Relaxed structures from a DFT study of these cases:
- Hf(NO3)4 adsorbed on AlN(0001), with NH2 on three in four of the top Al atoms and NH3 on the rest
- the reaction N-H* + Hf(NO3)4 → N-Hf(NO3)3* + HNO3 on AlN(0001), with NH2 on three in four of the top Al atoms and NH3 on the rest

They can include metastable forms and reference structures, such as a clean host or a free molecule. Learned potentials proposed many of the starting structures, and made any amorphous part.

A slab (Al48H36HfN64O12), relaxed in r2SCAN+rVV10 with the first 57 atoms held:
161
Lattice="10.7517 0 0 -5.3759 9.3113 0 0 0 32.5" pbc="T T F"
H 1.787 0.009 6
H -0.886 1.552 6
H 1.786 3.095 6
H 7.163 3.113 6
H 4.49 4.656 6
H 1.787 6.216 6
H 7.163 6.199 6
H -0.885 7.759 6
H 1.787 9.303 6
N 7.169 0.002 7.022
N 4.48 1.552 7.023
N 9.854 1.552 7.022
N 1.793 3.106 7.022
N 7.169 3.103 7.022
N -0.896 4.656 7.023
N 4.478 4.656 7.022
N -3.583 6.209 7.023
N 1.793 6.206 7.022
N -0.897 7.76 7.023
N 4.48 7.759 7.023
N -3.583 9.31 7.023
Al 3.621 0.063 7.587
Al 0.896 1.552 7.617
Al 6.199 1.552 7.587
Al 3.62 3.04 7.587
Al -1.755 3.167 7.587
Al 0.823 4.656 7.587
Al 6.272 4.656 7.617
Al -1.755 6.144 7.587
Al 3.62 6.271 7.587
Al 0.896 7.76 7.617
Al 6.199 7.759 7.587
Al 3.621 9.248 7.587
N 3.584 0 9.482
N 8.96 0 9.482
N 0.896 1.552 9.482
N 6.272 1.552 9.482
N -1.792 3.104 9.482
N 3.584 3.104 9.482
N 0.896 4.656 9.482
N 6.272 4.656 9.482
N -1.792 6.208 9.482
N 3.584 6.208 9.482
N -4.48 7.759 9.482
N 0.896 7.759 9.482
Al 1.792 0 10.07
Al 7.168 0 10.07
Al -0.896 1.552 10.07
Al 4.48 1.552 10.07
Al 1.792 3.104 10.07
Al 7.168 3.104 10.07
Al -0.896 4.656 10.07
Al 4.48 4.656 10.07
Al -3.584 6.208 10.07
Al 1.792 6.208 10.07
Al -0.896 7.759 10.07
Al 4.48 7.759 10.07
N 1.789 0.005 11.947
N 1.788 3.1 11.947
N 4.486 4.654 11.947
N 1.791 6.214 11.948
N 7.164 6.202 11.949
N -0.89 7.76 11.948
N 7.165 -0.001 11.953
N -0.894 1.55 11.954
N 4.482 1.552 11.958
N 7.168 3.107 11.954
N -0.897 4.654 11.956
N 4.479 7.76 11.956
Al 8.955 0.001 12.569
Al 0.895 1.552 12.58
Al 6.278 1.554 12.572
Al 3.58 3.109 12.558
Al 8.959 3.099 12.57
Al 0.902 4.659 12.556
Al 6.272 4.654 12.586
Al -1.795 6.213 12.557
Al 3.584 6.2 12.559
Al -4.474 7.76 12.558
Al 0.897 7.762 12.583
Al -1.795 9.306 12.558
N 3.575 3.108 14.436
N 0.903 4.664 14.432
N -1.794 6.215 14.433
N 3.587 6.195 14.436
N -4.473 7.76 14.436
N -1.797 9.306 14.435
N 0.895 1.553 14.459
N 6.275 1.56 14.461
N -1.785 3.1 14.459
N 6.273 4.652 14.467
N 0.897 7.763 14.463
N 3.575 9.304 14.456
Al 4.47 1.552 14.974
Al -0.89 4.667 14.975
Al 4.486 7.748 14.977
Al 1.794 0.001 15.074
Al 7.157 0.002 15.095
Al 9.859 1.538 15.079
Al 1.782 3.109 15.064
Al 7.178 3.112 15.097
Al 4.482 4.646 15.077
Al -3.583 6.21 15.074
Al 1.798 6.215 15.067
Al -0.898 7.759 15.075
N 7.03 0.042 16.943
N 1.809 0.057 16.942
N 9.888 1.391 16.923
N 4.383 1.557 16.906
N 1.685 3.143 16.924
N 7.276 3.205 16.944
N 4.508 4.539 16.938
N -0.832 4.743 16.912
N 7.109 6.215 16.935
N 1.879 6.292 16.923
N -0.871 7.702 16.936
N 4.514 7.661 16.915
H 0.906 0.457 17.211
H 3.498 1.1 17.191
H 4.408 2.538 17.233
H 0.014 4.236 17.224
H 7.194 5.243 17.237
H -0.796 5.746 17.185
H 5.359 7.129 17.199
H 3.647 7.183 17.221
H -0.072 8.258 17.243
H 5.166 1.026 17.292
H 1.641 2.203 17.304
H -1.677 4.319 17.298
H 5.332 4.981 17.332
H 1.089 6.782 17.328
H 4.565 8.607 17.298
H 7.143 0.928 17.415
H 9.029 1.081 17.356
H 7.968 2.654 17.428
H 2.515 3.532 17.359
H 3.744 5.019 17.4
H 1.86 5.387 17.38
H -2.858 6.67 17.385
H -1.656 8.15 17.394
H -3.573 8.452 17.379
H -0.454 2.115 17.496
H 6.445 3.263 17.518
H 2.016 8.614 17.53
O -0.047 2.931 19.533
O 2.949 2.223 19.696
O 3.413 0.084 19.755
O 2.16 4.794 19.852
O 8.689 2.228 20.028
N 2.799 1.016 20.143
O 1.395 6.815 20.212
N -0.961 2.514 20.361
N 1.429 5.663 20.477
O 1.887 0.954 21.07
Hf 1.503 3.105 21.062
O 0.735 5.117 21.432
O -0.526 2.447 21.571
O 3.292 3.582 22.227
O 1.502 2.94 23.23
N 2.73 3.323 23.371
O 3.277 3.427 24.414

A slab (Al48H36HfN64O12), relaxed in r2SCAN+rVV10 with the first 57 atoms held:
161
Lattice="10.7517 0 0 -5.3759 9.3113 0 0 0 32.5" pbc="T T F"
H 1.787 0.009 6
H -0.886 1.552 6
H 1.786 3.095 6
H 7.163 3.113 6
H 4.49 4.656 6
H 1.787 6.216 6
H 7.163 6.199 6
H -0.885 7.759 6
H 1.787 9.303 6
N 7.169 0.002 7.022
N 4.48 1.552 7.023
N 9.854 1.552 7.022
N 1.793 3.106 7.022
N 7.169 3.103 7.022
N -0.896 4.656 7.023
N 4.478 4.656 7.022
N -3.583 6.209 7.023
N 1.793 6.206 7.022
N -0.897 7.76 7.023
N 4.48 7.759 7.023
N -3.583 9.31 7.023
Al 3.621 0.063 7.587
Al 0.896 1.552 7.617
Al 6.199 1.552 7.587
Al 3.62 3.04 7.587
Al -1.755 3.167 7.587
Al 0.823 4.656 7.587
Al 6.272 4.656 7.617
Al -1.755 6.144 7.587
Al 3.62 6.271 7.587
Al 0.896 7.76 7.617
Al 6.199 7.759 7.587
Al 3.621 9.248 7.587
N 3.584 0 9.482
N 8.96 0 9.482
N 0.896 1.552 9.482
N 6.272 1.552 9.482
N -1.792 3.104 9.482
N 3.584 3.104 9.482
N 0.896 4.656 9.482
N 6.272 4.656 9.482
N -1.792 6.208 9.482
N 3.584 6.208 9.482
N -4.48 7.759 9.482
N 0.896 7.759 9.482
Al 1.792 0 10.07
Al 7.168 0 10.07
Al -0.896 1.552 10.07
Al 4.48 1.552 10.07
Al 1.792 3.104 10.07
Al 7.168 3.104 10.07
Al -0.896 4.656 10.07
Al 4.48 4.656 10.07
Al -3.584 6.208 10.07
Al 1.792 6.208 10.07
Al -0.896 7.759 10.07
Al 4.48 7.759 10.07
N 1.791 0.008 11.945
N 7.162 6.203 11.945
N -0.889 7.757 11.946
N -0.893 1.549 11.951
N 4.48 1.554 11.958
N 1.787 3.103 11.952
N 7.169 3.107 11.952
N -0.894 4.654 11.958
N 4.483 4.651 11.951
N 1.794 6.213 11.951
N 4.477 7.759 11.958
N 1.787 9.31 11.951
Al -4.473 7.764 12.549
Al 8.952 0.004 12.566
Al 0.895 1.554 12.582
Al 6.277 1.555 12.568
Al 3.576 3.106 12.568
Al 8.96 3.097 12.567
Al 0.903 4.662 12.567
Al 6.27 4.653 12.58
Al -1.797 6.212 12.552
Al 3.585 6.198 12.565
Al 0.898 7.759 12.583
Al -1.792 9.305 12.554
N -1.805 6.212 14.428
N 3.598 6.192 14.45
N -4.469 7.771 14.423
N -1.788 9.298 14.429
N 3.571 9.309 14.45
N 0.894 1.555 14.461
N 6.275 1.562 14.452
N -1.782 3.095 14.452
N 3.564 3.098 14.454
N 0.902 4.676 14.452
N 6.269 4.652 14.457
N 0.898 7.758 14.462
Al 4.475 1.544 14.974
Al -0.899 4.665 14.968
Al 4.489 7.759 14.961
Al 1.802 0.007 15.06
Al 7.155 0.003 15.093
Al 9.857 1.538 15.091
Al 1.767 3.111 15.086
Al 7.179 3.111 15.087
Al 4.486 4.632 15.086
Al 1.812 6.225 15.088
Al 7.156 6.213 15.052
Al -0.896 7.748 15.064
N 1.872 0.116 16.92
N 7.007 0.061 16.937
N 9.887 1.381 16.938
N 4.423 1.472 16.906
N 1.572 3.174 16.929
N 7.294 3.22 16.927
N 4.532 4.445 16.929
N -0.945 4.751 16.902
N 7.033 6.233 16.913
N 1.956 6.362 16.928
N -0.846 7.634 16.926
N 4.587 7.765 16.888
H 1.013 0.568 17.232
H 5.203 0.884 17.223
H 3.516 1.038 17.181
H -1.849 4.356 17.197
H 7.058 5.264 17.228
H -0.874 5.757 17.171
H 5.423 7.205 17.16
H -0.02 8.146 17.236
H 4.692 8.745 17.185
H 4.525 2.421 17.275
H -0.172 4.19 17.273
H 3.719 7.373 17.264
H 7.161 0.936 17.416
H 9.041 1.119 17.424
H 7.951 2.658 17.447
H 1.781 4.05 17.387
H 3.671 4.185 17.389
H 2.613 5.767 17.412
H -2.925 6.663 17.371
H -1.609 8.097 17.407
H -3.5 8.539 17.405
H -0.361 2.083 17.466
H 1.888 2.409 17.511
H 6.445 3.351 17.462
H 5.023 5.11 17.511
H 1.142 6.503 17.511
H 1.99 8.602 17.485
O -2.948 7.58 19.531
O 6.993 4.727 19.807
O 5.014 6.549 19.765
O 3.561 8.182 19.888
O 8.759 3.441 19.955
O -1.507 9.155 20.029
N 8.129 4.378 20.314
N 4.549 7.649 20.264
N -2.281 8.327 20.366
Hf 6.753 6.476 21.083
O 5.298 8.104 21.224
O -2.246 5.181 21.267
O -2.569 8.049 21.595
O 5.481 5.122 22.243
O 6.761 6.521 23.257
N 5.883 5.577 23.391
O 5.495 5.178 24.433

A slab (Al48H36HfN64O12), relaxed in r2SCAN+rVV10 with the first 57 atoms held:
161
Lattice="10.7517 0 0 -5.3759 9.3113 0 0 0 32.5" pbc="T T F"
H 1.787 0.009 6
H -0.886 1.552 6
H 1.786 3.095 6
H 7.163 3.113 6
H 4.49 4.656 6
H 1.787 6.216 6
H 7.163 6.199 6
H -0.885 7.759 6
H 1.787 9.303 6
N 7.169 0.002 7.022
N 4.48 1.552 7.023
N 9.854 1.552 7.022
N 1.793 3.106 7.022
N 7.169 3.103 7.022
N -0.896 4.656 7.023
N 4.478 4.656 7.022
N -3.583 6.209 7.023
N 1.793 6.206 7.022
N -0.897 7.76 7.023
N 4.48 7.759 7.023
N -3.583 9.31 7.023
Al 3.621 0.063 7.587
Al 0.896 1.552 7.617
Al 6.199 1.552 7.587
Al 3.62 3.04 7.587
Al -1.755 3.167 7.587
Al 0.823 4.656 7.587
Al 6.272 4.656 7.617
Al -1.755 6.144 7.587
Al 3.62 6.271 7.587
Al 0.896 7.76 7.617
Al 6.199 7.759 7.587
Al 3.621 9.248 7.587
N 3.584 0 9.482
N 8.96 0 9.482
N 0.896 1.552 9.482
N 6.272 1.552 9.482
N -1.792 3.104 9.482
N 3.584 3.104 9.482
N 0.896 4.656 9.482
N 6.272 4.656 9.482
N -1.792 6.208 9.482
N 3.584 6.208 9.482
N -4.48 7.759 9.482
N 0.896 7.759 9.482
Al 1.792 0 10.07
Al 7.168 0 10.07
Al -0.896 1.552 10.07
Al 4.48 1.552 10.07
Al 1.792 3.104 10.07
Al 7.168 3.104 10.07
Al -0.896 4.656 10.07
Al 4.48 4.656 10.07
Al -3.584 6.208 10.07
Al 1.792 6.208 10.07
Al -0.896 7.759 10.07
Al 4.48 7.759 10.07
N 1.79 0.007 11.945
N 7.162 6.203 11.945
N -0.889 7.757 11.945
N -0.893 1.548 11.953
N 4.481 1.554 11.958
N 1.787 3.103 11.951
N 7.169 3.108 11.952
N -0.894 4.653 11.957
N 4.483 4.652 11.951
N 1.794 6.212 11.951
N 4.477 7.759 11.958
N 1.788 9.31 11.951
Al -1.798 6.21 12.55
Al 8.953 0.003 12.57
Al 0.895 1.554 12.583
Al 6.278 1.556 12.568
Al 3.576 3.108 12.567
Al 8.96 3.096 12.568
Al 0.903 4.661 12.566
Al 6.27 4.654 12.583
Al 3.586 6.199 12.567
Al -4.474 7.763 12.552
Al 0.899 7.759 12.579
Al -1.793 9.305 12.55
N -1.805 6.209 14.423
N -4.471 7.768 14.427
N -1.791 9.299 14.424
N 0.895 1.555 14.462
N 6.275 1.563 14.453
N -1.784 3.094 14.453
N 3.565 3.101 14.453
N 0.902 4.674 14.451
N 6.27 4.654 14.463
N 3.599 6.192 14.452
N 0.899 7.758 14.457
N 3.571 9.307 14.456
Al 4.474 1.545 14.967
Al -0.899 4.664 14.969
Al -0.896 7.747 15.05
Al 4.489 7.757 14.973
Al 1.8 0.005 15.06
Al 7.152 0.003 15.092
Al 9.857 1.538 15.092
Al 1.769 3.111 15.088
Al 7.178 3.113 15.093
Al 4.486 4.632 15.089
Al 1.81 6.224 15.083
Al 7.159 6.213 15.059
N 1.873 0.092 16.922
N 6.998 0.053 16.942
N 9.896 1.388 16.938
N 4.426 1.475 16.895
N 1.589 3.168 16.931
N 7.299 3.219 16.935
N 4.543 4.453 16.933
N -0.927 4.749 16.899
N 7.073 6.251 16.926
N 1.952 6.362 16.919
N -0.871 7.646 16.91
N 4.591 7.755 16.906
H 1.028 0.564 17.241
H 5.211 0.892 17.212
H 3.526 1.038 17.18
H -1.821 4.36 17.223
H 7.084 5.282 17.245
H -0.861 5.75 17.178
H 5.431 7.205 17.182
H -0.034 8.132 17.23
H 4.695 8.732 17.211
H 4.523 2.426 17.263
H -0.148 4.195 17.267
H -2.837 6.646 17.333
H 3.728 7.357 17.287
H -1.625 8.172 17.336
H 7.198 0.924 17.412
H 9.068 1.118 17.447
H 7.97 2.654 17.434
H 1.797 4.044 17.391
H 3.695 4.2 17.42
H 2.616 5.766 17.394
H -3.54 8.498 17.377
H -0.332 2.081 17.459
H 1.911 2.408 17.516
H 6.454 3.33 17.479
H 5.073 5.091 17.511
H 1.149 6.491 17.519
H 2.01 8.584 17.458
O -1.552 9.031 19.483
O -2.015 6 19.738
O 0.491 7.006 19.825
O 3.013 1.705 19.936
O 6.67 5.3 19.922
O 2.421 8.012 20.054
N -3.206 6.024 20.245
N 3.359 0.628 20.289
N 1.292 7.855 20.38
Hf -1.23 7.555 21.05
O -3.324 6.947 21.158
O 0.717 8.521 21.336
O 3.321 0.215 21.513
O -0.574 5.846 22.251
O -1.33 7.609 23.223
N -0.85 6.417 23.385
O -0.683 5.908 24.439

A slab (Al48H36HfN64O12), relaxed in r2SCAN+rVV10 with the first 57 atoms held:
161
Lattice="10.7517 0 0 -5.3759 9.3113 0 0 0 32.5" pbc="T T F"
H 1.787 0.009 6
H -0.886 1.552 6
H 1.786 3.095 6
H 7.163 3.113 6
H 4.49 4.656 6
H 1.787 6.216 6
H 7.163 6.199 6
H -0.885 7.759 6
H 1.787 9.303 6
N 7.169 0.002 7.022
N 4.48 1.552 7.023
N 9.854 1.552 7.022
N 1.793 3.106 7.022
N 7.169 3.103 7.022
N -0.896 4.656 7.023
N 4.478 4.656 7.022
N -3.583 6.209 7.023
N 1.793 6.206 7.022
N -0.897 7.76 7.023
N 4.48 7.759 7.023
N -3.583 9.31 7.023
Al 3.621 0.063 7.587
Al 0.896 1.552 7.617
Al 6.199 1.552 7.587
Al 3.62 3.04 7.587
Al -1.755 3.167 7.587
Al 0.823 4.656 7.587
Al 6.272 4.656 7.617
Al -1.755 6.144 7.587
Al 3.62 6.271 7.587
Al 0.896 7.76 7.617
Al 6.199 7.759 7.587
Al 3.621 9.248 7.587
N 3.584 0 9.482
N 8.96 0 9.482
N 0.896 1.552 9.482
N 6.272 1.552 9.482
N -1.792 3.104 9.482
N 3.584 3.104 9.482
N 0.896 4.656 9.482
N 6.272 4.656 9.482
N -1.792 6.208 9.482
N 3.584 6.208 9.482
N -4.48 7.759 9.482
N 0.896 7.759 9.482
Al 1.792 0 10.07
Al 7.168 0 10.07
Al -0.896 1.552 10.07
Al 4.48 1.552 10.07
Al 1.792 3.104 10.07
Al 7.168 3.104 10.07
Al -0.896 4.656 10.07
Al 4.48 4.656 10.07
Al -3.584 6.208 10.07
Al 1.792 6.208 10.07
Al -0.896 7.759 10.07
Al 4.48 7.759 10.07
N -0.892 1.549 11.946
N 1.788 3.102 11.945
N 7.168 3.108 11.944
N 4.483 4.653 11.948
N 1.793 6.216 11.95
N -0.892 7.759 11.946
N 1.798 0.007 11.953
N 4.476 1.55 11.96
N -0.897 4.659 11.963
N 7.168 6.203 11.952
N 4.481 7.759 11.951
N 1.785 9.304 11.957
Al 8.959 0.001 12.561
Al 0.894 1.556 12.579
Al 6.275 1.56 12.558
Al 3.576 3.108 12.564
Al 8.957 3.094 12.562
Al 0.907 4.66 12.557
Al 6.27 4.651 12.581
Al -1.793 6.221 12.566
Al 3.587 6.202 12.563
Al -4.475 7.763 12.553
Al 0.887 7.753 12.588
Al -1.785 9.3 12.574
N 6.273 1.571 14.432
N 3.565 3.103 14.444
N 8.965 3.093 14.44
N 0.91 4.671 14.434
N 3.596 6.201 14.443
N -4.472 7.77 14.424
N 3.577 9.306 14.44
N 0.892 1.559 14.453
N 6.269 4.649 14.455
N -1.79 6.228 14.457
N 0.872 7.746 14.476
N -1.771 9.288 14.472
Al -0.891 4.655 14.935
Al 1.792 0.012 15.049
Al 7.152 0.005 15.031
Al 4.485 1.56 14.977
Al 4.487 7.761 14.985
Al 9.854 1.539 15.1
Al 1.771 3.11 15.082
Al 7.18 3.111 15.097
Al 4.482 4.643 15.082
Al 1.813 6.216 15.08
Al 7.153 6.208 15.053
Al -0.895 7.743 15.142
N 6.969 0.052 16.85
N -0.917 4.692 16.847
N 1.87 0.111 16.898
N 9.873 1.402 16.936
N 4.42 1.634 16.904
N 1.576 3.199 16.916
N 7.29 3.192 16.934
N 4.514 4.496 16.923
N 7.02 6.213 16.883
N 1.885 6.352 16.905
N 4.589 7.747 16.916
H 1.06 0.648 17.208
H 3.524 1.232 17.222
H 4.494 2.634 17.169
H -0.136 4.105 17.179
H -1.817 4.307 17.166
H -0.832 5.643 17.202
H 5.417 7.164 17.175
N -0.907 7.856 17.202
H -1.692 8.524 17.246
H -0.056 8.462 17.212
H 7.163 0.952 17.269
H 5.186 1.13 17.348
H 7.112 5.271 17.256
H 3.734 7.349 17.308
H 4.716 8.706 17.262
H 1.753 4.092 17.356
H 3.659 4.332 17.432
H -3.08 6.757 17.425
H -3.644 8.533 17.361
H 2.084 8.637 17.353
H 9.083 1.077 17.474
H -0.354 2.056 17.501
H 7.967 2.666 17.466
H 6.475 3.365 17.506
H 5.107 5.105 17.471
H 2.513 5.837 17.502
H 1.153 6.729 17.485
H 1.846 2.468 17.559
O -1.938 5.666 19.275
O -3.213 7.83 19.306
O 5.453 0.352 19.493
O 1.235 7.872 19.473
N 1.254 9.154 19.549
O 7.63 0.487 19.656
N -0.945 4.999 19.731
Hf -1.008 7.69 19.703
O -0.91 3.808 19.79
O 0.963 0.239 19.92
N -3.367 8.986 19.855
O 0.032 5.763 20.089
O 3.117 0.147 20.298
O -1.979 7.009 21.571
O -0.172 8.14 21.694
N -1.101 7.541 22.357
O -1.145 7.483 23.539

A slab (Al48H36HfN64O12), relaxed in r2SCAN+rVV10 with the first 57 atoms held:
161
Lattice="10.7517 0 0 -5.3759 9.3113 0 0 0 32.5" pbc="T T F"
H 1.787 0.009 6
H -0.886 1.552 6
H 1.786 3.095 6
H 7.163 3.113 6
H 4.49 4.656 6
H 1.787 6.216 6
H 7.163 6.199 6
H -0.885 7.759 6
H 1.787 9.303 6
N 7.169 0.002 7.022
N 4.48 1.552 7.023
N 9.854 1.552 7.022
N 1.793 3.106 7.022
N 7.169 3.103 7.022
N -0.896 4.656 7.023
N 4.478 4.656 7.022
N -3.583 6.209 7.023
N 1.793 6.206 7.022
N -0.897 7.76 7.023
N 4.48 7.759 7.023
N -3.583 9.31 7.023
Al 3.621 0.063 7.587
Al 0.896 1.552 7.617
Al 6.199 1.552 7.587
Al 3.62 3.04 7.587
Al -1.755 3.167 7.587
Al 0.823 4.656 7.587
Al 6.272 4.656 7.617
Al -1.755 6.144 7.587
Al 3.62 6.271 7.587
Al 0.896 7.76 7.617
Al 6.199 7.759 7.587
Al 3.621 9.248 7.587
N 3.584 0 9.482
N 8.96 0 9.482
N 0.896 1.552 9.482
N 6.272 1.552 9.482
N -1.792 3.104 9.482
N 3.584 3.104 9.482
N 0.896 4.656 9.482
N 6.272 4.656 9.482
N -1.792 6.208 9.482
N 3.584 6.208 9.482
N -4.48 7.759 9.482
N 0.896 7.759 9.482
Al 1.792 0 10.07
Al 7.168 0 10.07
Al -0.896 1.552 10.07
Al 4.48 1.552 10.07
Al 1.792 3.104 10.07
Al 7.168 3.104 10.07
Al -0.896 4.656 10.07
Al 4.48 4.656 10.07
Al -3.584 6.208 10.07
Al 1.792 6.208 10.07
Al -0.896 7.759 10.07
Al 4.48 7.759 10.07
N 1.791 0.007 11.945
N 7.163 6.203 11.946
N -0.89 7.757 11.945
N -0.892 1.55 11.952
N 4.48 1.554 11.957
N 1.787 3.103 11.951
N 7.169 3.109 11.951
N -0.894 4.654 11.959
N 4.484 4.651 11.951
N 1.794 6.212 11.95
N 4.479 7.758 11.957
N 1.787 9.31 11.951
Al 8.954 0.003 12.563
Al 0.896 1.554 12.581
Al 6.277 1.557 12.565
Al 3.576 3.108 12.568
Al 8.96 3.097 12.568
Al 0.903 4.661 12.568
Al 6.271 4.654 12.584
Al -1.798 6.211 12.555
Al 3.585 6.199 12.566
Al -4.473 7.762 12.553
Al 0.897 7.758 12.58
Al -1.792 9.305 12.554
N 6.274 1.566 14.447
N -1.803 6.211 14.431
N -4.469 7.768 14.427
N -1.788 9.299 14.429
N 3.573 9.307 14.446
N 0.898 1.553 14.46
N -1.783 3.095 14.454
N 3.564 3.101 14.453
N 0.901 4.674 14.454
N 6.271 4.655 14.464
N 3.597 6.193 14.45
N 0.896 7.756 14.457
Al 4.474 1.546 14.971
Al -0.899 4.664 14.974
Al 4.49 7.758 14.966
Al 1.802 0.004 15.065
Al 7.153 0.005 15.074
Al 9.86 1.535 15.082
Al 1.768 3.11 15.087
Al 7.179 3.112 15.094
Al 4.485 4.634 15.087
Al 1.811 6.225 15.085
Al 7.16 6.214 15.066
Al -0.896 7.749 15.064
N 1.876 0.102 16.925
N 6.999 0.063 16.915
N 9.895 1.378 16.93
N 4.418 1.482 16.901
N 1.576 3.166 16.928
N 7.275 3.221 16.937
N 4.527 4.456 16.931
N -0.945 4.751 16.908
N 7.045 6.242 16.928
N 1.939 6.368 16.927
N -0.846 7.651 16.93
N 4.587 7.756 16.893
H 1.026 0.567 17.243
H 5.206 0.91 17.223
H 3.518 1.036 17.18
H -1.846 4.363 17.217
H -0.876 5.753 17.184
H 5.429 7.204 17.168
H -0.017 8.174 17.217
H 4.685 8.733 17.203
H 4.506 2.434 17.27
H -0.173 4.195 17.285
H 7.06 5.276 17.251
H 3.726 7.356 17.272
H 7.168 0.943 17.381
H 9.025 1.163 17.393
H -0.362 2.106 17.431
H 6.412 3.354 17.448
H 1.775 4.038 17.398
H 3.665 4.211 17.398
H 2.578 5.767 17.427
H -2.918 6.669 17.399
H -1.609 8.131 17.394
H -3.52 8.519 17.402
H 2.021 8.608 17.441
H 1.882 2.4 17.513
H 7.92 2.675 17.486
H 5.029 5.119 17.506
H 1.111 6.516 17.489
O 2.964 8.379 19.521
O 6.046 0.972 19.838
O 8.513 1.962 19.814
O -0.152 2.61 19.949
O -1.233 9.204 19.913
O 3.753 6.382 19.957
N 5.247 0.062 20.297
N -1.046 1.929 20.319
N 3.324 7.422 20.327
Hf 7.714 0.412 21.119
O 0.435 8.661 21.232
O 9.802 1.057 21.278
O 3.154 7.743 21.565
O 7.047 2.111 22.324
O 7.747 0.321 23.291
N 7.282 1.519 23.458
O 7.094 2.015 24.514

A slab (Al48H36N60), relaxed in r2SCAN+rVV10 with the first 57 atoms held:
144
Lattice="10.7517 0 0 -5.3759 9.3113 0 0 0 32.5" pbc="T T F"
H 1.787 0.009 6
H -0.886 1.552 6
H 1.786 3.095 6
H 7.163 3.113 6
H 4.49 4.656 6
H 1.787 6.216 6
H 7.163 6.199 6
H -0.885 7.759 6
H 1.787 9.303 6
N 7.169 0.002 7.022
N 4.48 1.552 7.023
N 9.854 1.552 7.022
N 1.793 3.106 7.022
N 7.169 3.103 7.022
N -0.896 4.656 7.023
N 4.478 4.656 7.022
N -3.583 6.209 7.023
N 1.793 6.206 7.022
N -0.897 7.76 7.023
N 4.48 7.759 7.023
N -3.583 9.31 7.023
Al 3.621 0.063 7.587
Al 0.896 1.552 7.617
Al 6.199 1.552 7.587
Al 3.62 3.04 7.587
Al -1.755 3.167 7.587
Al 0.823 4.656 7.587
Al 6.272 4.656 7.617
Al -1.755 6.144 7.587
Al 3.62 6.271 7.587
Al 0.896 7.76 7.617
Al 6.199 7.759 7.587
Al 3.621 9.248 7.587
N 3.584 0 9.482
N 8.96 0 9.482
N 0.896 1.552 9.482
N 6.272 1.552 9.482
N -1.792 3.104 9.482
N 3.584 3.104 9.482
N 0.896 4.656 9.482
N 6.272 4.656 9.482
N -1.792 6.208 9.482
N 3.584 6.208 9.482
N -4.48 7.759 9.482
N 0.896 7.759 9.482
Al 1.792 0 10.07
Al 7.168 0 10.07
Al -0.896 1.552 10.07
Al 4.48 1.552 10.07
Al 1.792 3.104 10.07
Al 7.168 3.104 10.07
Al -0.896 4.656 10.07
Al 4.48 4.656 10.07
Al -3.584 6.208 10.07
Al 1.792 6.208 10.07
Al -0.896 7.759 10.07
Al 4.48 7.759 10.07
N 1.794 0.006 11.949
N -0.892 1.547 11.949
N 1.785 3.103 11.949
N 7.17 3.11 11.949
N 4.484 4.651 11.949
N 1.794 6.214 11.949
N 7.161 6.206 11.949
N -0.892 7.755 11.949
N 1.786 9.31 11.949
N 4.48 1.552 11.959
N -0.896 4.656 11.959
N 4.48 7.76 11.959
Al 8.951 0.003 12.563
Al 0.896 1.552 12.582
Al 6.279 1.558 12.563
Al 3.575 3.107 12.562
Al 8.961 3.095 12.562
Al 0.903 4.662 12.562
Al 6.272 4.656 12.581
Al -1.801 6.211 12.562
Al 3.586 6.198 12.562
Al -4.473 7.766 12.562
Al 0.896 7.76 12.582
Al -1.79 9.302 12.562
N 6.279 1.572 14.445
N -1.779 3.088 14.444
N 3.562 3.101 14.444
N 0.904 4.676 14.443
N -1.814 6.205 14.443
N 3.597 6.191 14.444
N -4.472 7.779 14.443
N -1.779 9.295 14.443
N 3.563 9.309 14.444
N 0.896 1.552 14.46
N 6.271 4.655 14.459
N 0.896 7.76 14.459
Al 4.479 1.552 14.96
Al -0.896 4.657 14.96
Al 4.48 7.76 14.96
Al 1.81 0.015 15.081
Al 7.145 0.008 15.081
Al 9.86 1.53 15.081
Al 1.769 3.113 15.081
Al 7.186 3.119 15.081
Al 4.484 4.632 15.08
Al 1.81 6.223 15.08
Al 7.145 6.215 15.08
Al -0.893 7.737 15.08
N 6.952 0.061 16.924
N 1.936 0.166 16.924
N 9.908 1.338 16.925
N 4.474 1.553 16.888
N 1.571 3.159 16.923
N 7.322 3.266 16.924
N 4.538 4.44 16.923
N -0.899 4.663 16.888
N 6.95 6.265 16.922
N 1.946 6.372 16.923
N -0.833 7.549 16.924
N 4.477 7.755 16.888
H 5.239 0.939 17.201
H 3.558 1.195 17.194
H 4.621 2.525 17.197
H -0.128 4.054 17.198
H -1.812 4.3 17.195
H -0.757 5.637 17.193
H 5.246 7.142 17.194
H 3.561 7.392 17.192
H 4.622 8.724 17.204
H 1.07 0.341 17.419
H 7.186 0.905 17.424
H 9.055 1.125 17.42
H -0.297 2.01 17.448
H 1.855 2.334 17.436
H 7.917 2.634 17.439
H 6.464 3.43 17.436
H 1.823 3.988 17.44
H 3.688 4.242 17.429
H 5.099 5.106 17.439
H 7.248 5.449 17.441
H 2.528 5.73 17.44
H 1.085 6.539 17.43
H -3.553 7.103 17.425
H -1.681 7.374 17.441
H -0.257 8.215 17.425
H 1.879 8.563 17.451
H -2.862 8.845 17.457
